Relaxed structures: C2/m MgV2O6(001) on P-4m2 Ga2AsP(100) [zincblende (110)]

4 cells of MgV2O6(001) on 3 of Ga2AsP(100), with [010] along [011]; the film is strained by +3.9% and −2.0% in the plane and +0.3% along its normal. The learned potential PET-MAD placed the film on the substrate, for up to three pairs of terminations. DFT then relaxed up to 6 Å on each side of the interface, with the rest of the substrate held and the rest of the film rigid, and the same atoms of each slab alone.

The interface (18 As, 36 Ga, 12 Mg, 72 O, 18 P and 24 V atoms), relaxed in r2SCAN+rVV10:
180
Lattice="3.9122 5.5611 0 -7.8245 5.5611 0 0 0 56" pbc="T T F"
As 0 0.17 7.188
As -3.912 5.731 7.188
As 0 5.731 7.188
Ga -5.869 4.547 7.924
Ga -1.956 4.547 7.924
Ga 1.956 4.547 7.924
Ga 0.007 1.435 9.31
Ga -3.906 6.996 9.31
Ga 0.007 6.996 9.31
P -1.951 2.784 9.457
P -5.863 8.345 9.457
P -1.951 8.345 9.457
As 0.004 0.038 11.35
As -3.908 5.599 11.35
As 0.004 5.599 11.35
Ga -1.952 4.15 11.408
Ga 1.96 4.15 11.408
Ga -1.952 9.711 11.408
Ga 0 1.439 13.335
P -1.956 2.781 13.335
P 1.956 2.781 13.335
Ga -3.912 7 13.335
Ga 0 7 13.335
P -1.956 8.342 13.335
As 0 0 15.291
Ga -1.956 4.122 15.291
Ga 1.956 4.122 15.291
As -3.912 5.561 15.291
As 0 5.561 15.291
Ga -1.956 9.683 15.291
Ga 0 1.439 17.247
P -1.956 2.781 17.247
P 1.956 2.781 17.247
Ga -3.912 7 17.247
Ga 0 7 17.247
P -1.956 8.342 17.247
As 0 0 19.203
Ga -1.956 4.122 19.203
Ga 1.956 4.122 19.203
As -3.912 5.561 19.203
As 0 5.561 19.203
Ga -1.956 9.683 19.203
Ga 0 1.439 21.16
P -1.956 2.781 21.16
P 1.956 2.781 21.16
Ga -3.912 7 21.16
Ga 0 7 21.16
P -1.956 8.342 21.16
As 0 0 23.116
Ga -1.956 4.122 23.116
Ga 1.956 4.122 23.116
As -3.912 5.561 23.116
As 0 5.561 23.116
Ga -1.956 9.683 23.116
P -1.962 8.328 25.04
Ga -0.013 1.446 25.068
P -1.954 2.784 25.071
P 1.94 2.785 25.074
Ga -3.92 6.995 25.066
Ga 0.001 6.99 25.103
Ga -1.891 4.106 27.042
Ga 1.913 4.187 26.999
As -3.904 5.452 26.986
As 3.879 5.541 27.007
Ga -2.014 9.646 26.993
As -0.025 5.619 27.137
Ga -3.818 7.257 28.514
P -5.884 8.262 28.814
Ga 0.013 1.46 28.903
Ga -0.07 7.368 28.872
P -1.92 2.845 29.022
P -2.054 8.59 29.064
O -7.071 6.437 30.633
O 0.154 7.419 30.892
O -1.726 5.056 30.975
O -4.655 9.321 31.031
V -2.834 3.645 31.408
V -5.967 8.078 31.361
V -4.016 10.787 31.701
O -4.192 4.452 31.822
V -1.085 6.477 31.785
O 0.632 3.382 31.983
O -2.337 7.477 32.131
O 2.493 6.035 32.206
O -5.225 7.174 32.57
O -2.142 3.104 32.83
O -3.089 10.245 33.007
O -0.313 5.967 33.185
Mg -5.133 5.333 33.561
Mg -0.322 3.923 33.717
Mg -3.208 8.227 33.718
Mg 1.58 6.737 33.791
O -0.351 1.917 34.423
O 1.59 4.645 34.438
O -3.325 6.079 34.394
O -1.276 8.862 34.41
O -6.127 6.034 35.346
O -1.304 4.604 35.385
O -4.193 8.775 35.379
O 0.724 7.414 35.459
V 0.392 1.375 35.82
V 2.332 4.157 35.843
V -2.584 5.569 35.811
V -0.601 8.343 35.846
O 1.145 2.921 36.44
O -3.745 4.311 36.44
O 3.101 5.701 36.44
O -1.789 7.092 36.44
O -1.1 2.411 37.109
O 0.856 5.191 37.109
O -4.034 6.582 37.109
O -2.078 9.362 37.109
V -0.332 3.951 37.709
V -5.222 5.341 37.709
V 1.625 6.732 37.709
V -3.266 8.122 37.709
O -1.61 4.933 38.138
O -6.5 6.323 38.138
O 0.346 7.713 38.138
O -4.544 9.104 38.138
O 0.37 3.416 39.14
O -4.52 4.807 39.14
O 2.326 6.197 39.14
O -2.564 7.587 39.14
Mg 0.363 1.38 39.824
Mg 2.319 4.16 39.824
Mg -2.571 5.551 39.824
Mg -0.615 8.331 39.824
O -2.574 3.515 40.506
O -0.618 6.295 40.506
O -5.508 7.686 40.506
O -3.552 10.466 40.506
O -0.593 2 41.514
O 1.363 4.78 41.514
O -3.528 6.17 41.514
O -1.572 8.951 41.514
V -1.873 2.983 41.937
V 0.083 5.764 41.937
V -4.807 7.154 41.937
V -2.851 9.935 41.937
O -1.106 4.52 42.538
O -5.996 5.911 42.538
O 0.85 7.301 42.538
O -4.04 8.691 42.538
O 1.54 2.62 43.207
O -3.351 4.01 43.207
O 3.496 5.401 43.207
O -1.395 6.791 43.207
V 0.363 1.372 43.82
V 2.319 4.152 43.82
V -2.571 5.542 43.82
V -0.615 8.323 43.82
O -0.938 2.301 44.273
O 1.018 5.081 44.273
O -3.872 6.472 44.273
O -1.916 9.252 44.273
O -1.84 5.024 45.226
O -6.73 6.414 45.226
O 0.116 7.804 45.226
O -4.774 9.194 45.226
Mg -1.882 2.972 45.955
Mg 0.074 5.752 45.955
Mg -4.816 7.142 45.955
Mg -2.86 9.923 45.955
O -0.051 3.755 46.751
O -4.941 5.145 46.751
O 1.905 6.535 46.751
O -2.985 7.925 46.751
O -2.876 3.685 47.57
O -0.92 6.465 47.57
O -5.81 7.856 47.57
O -3.854 10.636 47.57
V 0.76 3.179 48.101
V -4.13 4.569 48.101
V 2.716 5.959 48.101
V -2.174 7.349 48.101
O -0.406 1.92 48.793
O 1.55 4.701 48.793
O -3.34 6.091 48.793
O -1.384 8.871 48.793

The strained slab of C2/m MgV2O6(001) alone (12 Mg, 72 O and 24 V atoms), relaxed in r2SCAN+rVV10:
108
Lattice="3.9122 5.5611 0 -7.8245 5.5611 0 0 0 32" pbc="T T F"
O -1.803 5.01 7.044
O -6.693 6.4 7.044
O 0.153 7.79 7.044
O -4.737 9.18 7.044
V -2.977 3.757 7.729
V -1.021 6.538 7.729
V -5.911 7.928 7.729
V -3.955 10.709 7.729
O 0.655 3.256 8.248
O -4.235 4.646 8.248
O 2.611 6.037 8.248
O -2.279 7.427 8.248
O -2.181 3.193 9.092
O -0.225 5.974 9.092
O -5.115 7.364 9.092
O -3.159 10.145 9.092
Mg -0.33 3.965 9.874
Mg -5.22 5.355 9.874
Mg 1.626 6.746 9.875
Mg -3.264 8.136 9.874
O -0.372 1.911 10.598
O 1.584 4.692 10.598
O -3.306 6.082 10.598
O -1.35 8.863 10.598
O -1.27 4.631 11.556
O -6.16 6.022 11.556
O 0.686 7.412 11.556
O -4.204 8.802 11.556
V 0.362 1.393 12.005
V 2.318 4.173 12.005
V -2.572 5.563 12.005
V -0.616 8.344 12.005
O 1.137 2.925 12.616
O -3.753 4.315 12.616
O 3.094 5.706 12.616
O -1.797 7.096 12.616
O -1.107 2.415 13.286
O 0.849 5.196 13.286
O -4.042 6.586 13.286
O -2.086 9.366 13.286
V -0.339 3.955 13.886
V -5.229 5.346 13.886
V 1.617 6.736 13.886
V -3.273 8.126 13.886
O -1.617 4.937 14.314
O -6.507 6.327 14.314
O 0.339 7.718 14.314
O -4.551 9.108 14.314
O 0.363 3.421 15.317
O -4.528 4.811 15.317
O 2.319 6.201 15.317
O -2.571 7.592 15.317
Mg 0.356 1.384 16
Mg 2.312 4.165 16
Mg -2.579 5.555 16
Mg -0.622 8.336 16
O -2.582 3.519 16.682
O -0.625 6.3 16.682
O -5.516 7.69 16.682
O -3.56 10.47 16.682
O -0.601 2.004 17.691
O 1.355 4.785 17.691
O -3.535 6.175 17.691
O -1.579 8.955 17.691
V -1.88 2.988 18.114
V 0.076 5.768 18.114
V -4.815 7.159 18.114
V -2.858 9.939 18.114
O -1.113 4.525 18.714
O -6.003 5.915 18.714
O 0.843 7.305 18.714
O -4.047 8.695 18.714
O 1.532 2.624 19.384
O -3.358 4.015 19.384
O 3.488 5.405 19.384
O -1.402 6.795 19.384
V 0.356 1.376 19.996
V 2.312 4.156 19.996
V -2.578 5.547 19.996
V -0.622 8.327 19.996
O -0.945 2.305 20.45
O 1.011 5.086 20.45
O -3.88 6.476 20.45
O -1.923 9.257 20.45
O -1.847 5.028 21.402
O -6.738 6.418 21.402
O 0.109 7.808 21.402
O -4.782 9.199 21.402
Mg -1.889 2.976 22.131
Mg 0.067 5.756 22.131
Mg -4.824 7.147 22.131
Mg -2.868 9.927 22.131
O -0.058 3.759 22.928
O -4.949 5.149 22.928
O 1.898 6.54 22.928
O -2.992 7.93 22.928
O -2.884 3.689 23.746
O -0.928 6.47 23.746
O -5.818 7.86 23.746
O -3.862 10.64 23.746
V 0.753 3.183 24.277
V -4.138 4.573 24.277
V 2.709 5.963 24.277
V -2.182 7.354 24.277
O -0.414 1.924 24.969
O 1.542 4.705 24.969
O -3.348 6.095 24.969
O -1.392 8.876 24.969

The interface (18 As, 36 Ga, 12 Mg, 72 O, 18 P and 24 V atoms), relaxed in r2SCAN+rVV10:
180
Lattice="3.9122 5.5611 0 -7.8245 5.5611 0 0 0 56" pbc="T T F"
P -1.956 2.947 7.218
P 1.956 2.947 7.218
P -1.956 8.508 7.218
Ga -0.001 1.808 7.759
Ga -3.914 7.369 7.759
Ga -0.001 7.369 7.759
Ga -1.951 4.116 9.285
Ga 1.961 4.116 9.285
As -3.907 5.553 9.329
As 0.005 5.552 9.329
Ga -1.951 9.678 9.285
As -3.907 11.114 9.329
Ga 0.002 1.443 11.3
P -1.955 2.796 11.286
P 1.958 2.796 11.286
Ga -3.91 7.005 11.3
Ga 0.002 7.005 11.3
P -1.955 8.357 11.286
As 0 0 13.247
Ga -1.956 4.122 13.247
Ga 1.956 4.122 13.247
As -3.912 5.561 13.247
As 0 5.561 13.247
Ga -1.956 9.683 13.247
Ga 0 1.439 15.203
P -1.956 2.781 15.203
P 1.956 2.781 15.203
Ga -3.912 7 15.203
Ga 0 7 15.203
P -1.956 8.342 15.203
As 0 0 17.159
Ga -1.956 4.122 17.159
Ga 1.956 4.122 17.159
As -3.912 5.561 17.159
As 0 5.561 17.159
Ga -1.956 9.683 17.159
Ga 0 1.439 19.115
P -1.956 2.781 19.115
P 1.956 2.781 19.115
Ga -3.912 7 19.115
Ga 0 7 19.115
P -1.956 8.342 19.115
As 0 0 21.072
Ga -1.956 4.122 21.072
Ga 1.956 4.122 21.072
As -3.912 5.561 21.072
As 0 5.561 21.072
Ga -1.956 9.683 21.072
Ga 0 1.439 23.028
P -1.956 2.781 23.028
P 1.956 2.781 23.028
Ga -3.912 7 23.028
Ga 0 7 23.028
P -1.956 8.342 23.028
As 0.005 0.011 25.002
Ga -1.961 4.126 24.954
Ga 1.956 4.13 24.992
As -3.929 5.572 25.002
As -0.005 5.561 24.974
Ga -1.967 9.694 24.972
P -1.941 2.678 26.857
Ga -3.964 7.081 26.933
P -1.985 8.307 26.896
Ga 0.067 1.423 26.994
P 1.926 2.855 27.008
Ga -0.047 6.95 26.968
Ga -1.851 4.431 28.331
Ga 1.883 4.529 28.743
As -3.933 5.498 28.758
Ga -1.923 9.681 28.787
As -7.757 5.616 28.997
As -0.115 5.826 29.11
O -1.211 9.108 30.547
O 2.103 4.555 30.843
O 0.204 2.192 30.984
O -2.726 6.444 31.052
V -0.908 0.773 31.416
V -4.039 5.189 31.353
V -2.062 7.921 31.67
V 0.875 3.618 31.758
O 1.643 7.141 31.817
O -5.273 6.046 31.97
O -0.37 4.626 32.116
O -3.36 8.755 32.179
O -3.3 4.276 32.551
O -0.215 0.238 32.841
O -1.133 7.388 32.978
O 1.655 3.105 33.155
Mg -3.184 2.462 33.556
Mg -1.239 5.374 33.704
Mg -6.204 6.623 33.699
Mg -4.29 9.429 33.773
O -1.371 3.22 34.378
O -6.221 4.614 34.411
O 0.679 5.999 34.4
O -4.28 7.341 34.419
O -4.173 3.167 35.334
O 0.651 1.744 35.369
O 2.678 4.546 35.445
O -2.239 5.914 35.359
V -0.631 2.707 35.795
V -5.479 4.073 35.806
V 1.356 5.478 35.834
V -3.539 6.855 35.824
O -1.791 1.447 36.424
O 0.165 4.228 36.424
O -4.725 5.618 36.424
O -2.769 8.399 36.424
O -2.08 3.718 37.094
O -6.97 5.108 37.094
O -0.124 6.498 37.094
O -5.014 7.889 37.094
V -3.267 2.478 37.694
V -1.311 5.258 37.694
V -6.202 6.649 37.694
V -4.246 9.429 37.694
O 0.345 2.069 38.123
O -4.546 3.459 38.123
O 2.301 4.85 38.123
O -2.59 6.24 38.123
O -2.566 1.943 39.125
O -0.61 4.724 39.125
O -5.5 6.114 39.125
O -3.544 8.895 39.125
Mg -0.617 2.687 39.809
Mg -5.507 4.077 39.809
Mg 1.339 5.468 39.809
Mg -3.551 6.858 39.809
O -0.62 0.651 40.49
O 1.336 3.432 40.49
O -3.554 4.822 40.49
O -1.598 7.603 40.49
O -1.573 3.307 41.499
O -6.464 4.697 41.499
O 0.383 6.087 41.499
O -4.508 7.478 41.499
V 0.081 0.12 41.922
V 2.037 2.9 41.922
V -2.853 4.291 41.922
V -0.897 7.071 41.922
O 0.849 1.657 42.522
O -4.042 3.047 42.522
O 2.805 4.437 42.522
O -2.086 5.828 42.522
O -1.396 1.147 43.192
O 0.56 3.927 43.192
O -4.33 5.318 43.192
O -2.374 8.098 43.192
V -0.617 2.679 43.805
V -5.507 4.069 43.805
V 1.339 5.459 43.805
V -3.551 6.85 43.805
O -1.918 3.608 44.258
O -6.808 4.998 44.258
O 0.038 6.389 44.258
O -4.852 7.779 44.258
O 0.114 2.16 45.211
O -4.776 3.55 45.211
O 2.071 4.94 45.211
O -2.82 6.331 45.211
Mg 0.072 0.108 45.94
Mg 2.028 2.889 45.94
Mg -2.862 4.279 45.94
Mg -0.906 7.059 45.94
O -2.987 2.281 46.736
O -1.031 5.062 46.736
O -5.921 6.452 46.736
O -3.965 9.233 46.736
O -0.922 0.821 47.554
O 1.034 3.602 47.554
O -3.856 4.992 47.554
O -1.9 7.773 47.554
V -2.176 1.705 48.086
V -0.22 4.486 48.086
V -5.11 5.876 48.086
V -3.154 8.657 48.086
O -1.386 3.227 48.777
O -6.276 4.617 48.777
O 0.57 6.008 48.777
O -4.32 7.398 48.777
